Relaxed point defects in Ca3MgO4 (Cmmm)

Each is one defect in a periodic cell, named by the atoms that it adds and removes. Nearby atoms may have rearranged, and its site needn't be the most stable one. Unless it was free, the lattice is the bulk crystal's, which may come from another functional.

Cr in place of one Mg atom (Ca27CrMg8O36, atomic moments summing to 3.5 μB), relaxed in HSE06:
72
Lattice="0 9.3293 -3.3015 0 0 -9.9046 -9.9036 4.6647 0" pbc="T T T"
Ca -1.648 6.996 -11.56
O -8.331 9.328 -11.563
O -4.87 9.329 -11.557
O -1.752 9.328 -11.565
Ca -8.253 11.669 -11.549
O -3.303 2.26 -9.908
Cr -6.601 4.663 -9.909
Ca -3.305 4.661 -9.907
Mg -0.002 4.663 -9.905
O -6.601 6.81 -9.908
O -0.002 6.913 -9.906
O -9.897 7.065 -9.909
O -3.306 7.064 -9.911
Ca -6.603 9.324 -9.91
Mg -3.304 9.327 -9.905
Ca -0.01 9.327 -9.898
O -6.599 11.708 -9.908
Ca -1.65 2.33 -8.257
O -1.547 4.661 -8.264
Ca -1.651 6.991 -8.258
O -8.34 9.318 -8.265
O -4.864 9.318 -8.268
O -1.762 9.326 -8.26
Ca -8.252 11.656 -8.26
Ca -4.949 11.657 -8.257
Ca -4.945 2.341 -8.248
O -8.203 4.66 -8.181
O -4.992 4.661 -8.173
Ca -8.256 6.982 -8.249
Ca -4.945 6.982 -8.248
O -3.297 2.247 -6.603
O -0.001 2.416 -6.605
Mg -6.601 4.67 -6.59
Ca -3.286 4.662 -6.594
Mg 0 4.664 -6.608
O -6.599 6.928 -6.606
O 0.001 6.91 -6.612
O -3.296 7.081 -6.602
Ca -6.6 9.328 -6.607
Mg -3.296 9.327 -6.608
Ca -0.01 9.329 -6.621
O -6.6 11.727 -6.609
Ca -1.648 2.331 -4.956
O -8.147 4.662 -4.957
O -5.052 4.663 -4.955
O -1.534 4.666 -4.955
Ca -8.251 6.998 -4.957
Ca -4.947 6.999 -4.955
Ca -1.644 7.001 -4.957
O -4.861 9.338 -4.95
O -1.748 9.331 -4.951
Ca -8.253 11.673 -4.967
O -8.336 9.338 -4.948
O -3.296 2.245 -3.308
O 0.001 2.414 -3.31
Mg -6.598 4.658 -3.324
Ca -3.285 4.664 -3.316
O -6.6 6.949 -3.306
O -3.294 7.079 -3.309
Mg -9.896 9.33 -3.31
Ca -6.597 9.333 -3.305
Mg -3.293 9.328 -3.309
O -9.893 11.591 -3.304
O -6.599 11.847 -3.307
Ca -4.944 2.343 -1.665
Ca -1.647 2.332 -1.656
O -8.206 4.665 -1.74
O -4.995 4.664 -1.732
Ca -8.256 6.985 -1.665
Ca -4.945 6.986 -1.665
O -1.543 4.663 -1.649
Ca -9.894 4.665 -0.007

Cr in place of one Mg atom (Ca27CrMg8O36, charge -1, atomic moments summing to 4 μB), relaxed in HSE06:
72
Lattice="0 9.3293 -3.3015 0 0 -9.9046 -9.9036 4.6647 0" pbc="T T T"
Ca -1.648 6.996 -11.559
O -8.378 9.329 -11.561
O -4.823 9.329 -11.558
O -1.753 9.329 -11.564
Ca -8.24 11.674 -11.57
O -3.3 2.266 -9.91
Ca -9.866 4.664 -9.906
Cr -6.602 4.659 -9.91
Ca -3.333 4.661 -9.911
Mg -0.003 4.67 -9.914
O -0.005 6.906 -9.904
O -9.901 7.059 -9.908
O -6.602 7.127 -9.911
O -3.303 7.059 -9.909
Mg -3.316 9.334 -9.917
Ca -0.02 9.326 -9.895
Ca -6.604 9.368 -9.914
O -6.601 11.759 -9.905
Ca -4.958 2.345 -8.268
Ca -1.648 2.332 -8.26
O -1.547 4.659 -8.268
Ca -8.239 6.992 -8.265
Ca -4.966 6.99 -8.266
Ca -1.656 6.986 -8.259
O -1.771 9.325 -8.261
Ca -8.259 11.672 -8.254
O -8.357 9.341 -8.243
O -4.849 9.34 -8.247
O -8.251 4.668 -8.124
O -4.945 4.667 -8.125
O -3.292 2.242 -6.603
O -0.006 2.418 -6.604
Mg -6.601 4.655 -6.607
Ca -3.276 4.663 -6.592
O -6.6 6.93 -6.602
O -0.005 6.907 -6.61
O -3.29 7.083 -6.605
Mg -9.885 9.327 -6.606
Ca -6.6 9.328 -6.608
Mg -3.314 9.328 -6.609
Ca -0.019 9.326 -6.623
O -6.6 11.724 -6.613
Ca -4.945 2.342 -4.954
Ca -1.648 2.331 -4.956
O -8.159 4.664 -4.957
O -5.04 4.662 -4.956
O -1.524 4.667 -4.954
Ca -8.254 6.985 -4.96
Ca -4.94 6.985 -4.961
Ca -1.639 7.007 -4.955
O -8.351 9.317 -4.968
O -4.844 9.316 -4.972
O -1.748 9.333 -4.947
Ca -8.234 11.667 -4.949
O -3.291 2.242 -3.309
O -0.004 2.418 -3.311
Mg -6.599 4.671 -3.307
Ca -3.275 4.664 -3.319
O -6.598 6.897 -3.309
O -3.29 7.085 -3.31
Mg -9.884 9.32 -3.298
Ca -6.596 9.288 -3.301
Mg -3.293 9.321 -3.3
O -6.597 11.53 -3.303
O -9.896 11.595 -3.306
O -8.254 4.659 -1.788
O -4.947 4.659 -1.79
Ca -1.65 2.331 -1.653
O -1.543 4.664 -1.651
Ca -4.96 2.335 -1.649
Ca -8.241 6.983 -1.645
Ca -4.959 6.982 -1.645

Cr in place of one Mg atom (Ca27CrMg8O36, charge -2, atomic moments summing to 3.7 μB), relaxed in HSE06:
72
Lattice="0 9.3293 -3.3015 0 0 -9.9046 -9.9036 4.6647 0" pbc="T T T"
Ca -1.647 6.996 -11.559
O -8.384 9.328 -11.562
O -4.816 9.329 -11.557
O -1.758 9.327 -11.567
Ca -8.236 11.675 -11.567
O -3.299 2.27 -9.907
Cr -6.601 4.659 -9.91
Ca -3.34 4.662 -9.906
Mg -0.004 4.67 -9.922
O -0.006 6.912 -9.905
O -9.902 7.057 -9.909
O -6.601 7.14 -9.911
O -3.304 7.055 -9.91
Mg -3.31 9.336 -9.913
Ca -0.02 9.328 -9.891
Ca -6.603 9.382 -9.909
O -6.597 11.761 -9.904
Ca -4.961 2.345 -8.266
Ca -1.648 2.331 -8.261
O -1.536 4.658 -8.262
Ca -8.236 6.988 -8.267
Ca -4.967 6.987 -8.263
Ca -1.658 6.987 -8.26
O -1.787 9.323 -8.268
Ca -8.254 11.668 -8.257
O -8.373 9.337 -8.246
O -4.833 9.337 -8.245
O -8.244 4.667 -8.121
O -4.951 4.665 -8.1
O -3.291 2.247 -6.606
O -0.007 2.415 -6.609
Mg -6.598 4.657 -6.608
Ca -3.269 4.664 -6.58
O -6.601 6.933 -6.602
O -0.005 6.908 -6.615
O -3.29 7.083 -6.601
Mg -9.886 9.331 -6.613
Ca -6.6 9.327 -6.609
Mg -3.312 9.325 -6.601
Ca -0.026 9.326 -6.633
O -6.598 11.72 -6.611
Ca -4.944 2.34 -4.952
Ca -1.649 2.331 -4.958
O -8.148 4.663 -4.96
O -5.053 4.664 -4.953
Ca -8.257 6.986 -4.961
Ca -4.944 6.989 -4.956
Ca -1.637 7.005 -4.955
O -8.366 9.32 -4.97
O -4.829 9.32 -4.97
O -1.758 9.333 -4.951
Ca -8.233 11.67 -4.953
O -1.508 4.667 -4.946
O -3.29 2.247 -3.306
O -0.007 2.416 -3.308
Mg -6.602 4.667 -3.306
Ca -3.277 4.663 -3.325
O -6.603 6.894 -3.309
O -3.288 7.08 -3.308
Mg -9.888 9.321 -3.302
Ca -6.596 9.274 -3.305
Mg -3.293 9.322 -3.293
O -6.599 11.516 -3.305
O -9.895 11.6 -3.304
O -8.247 4.661 -1.813
O -4.955 4.66 -1.793
Ca -1.65 2.331 -1.652
Ca -4.963 2.339 -1.647
O -1.538 4.664 -1.649
Ca -8.241 6.982 -1.647
Ca -4.962 6.981 -1.647
Ca -9.859 4.664 -0.008
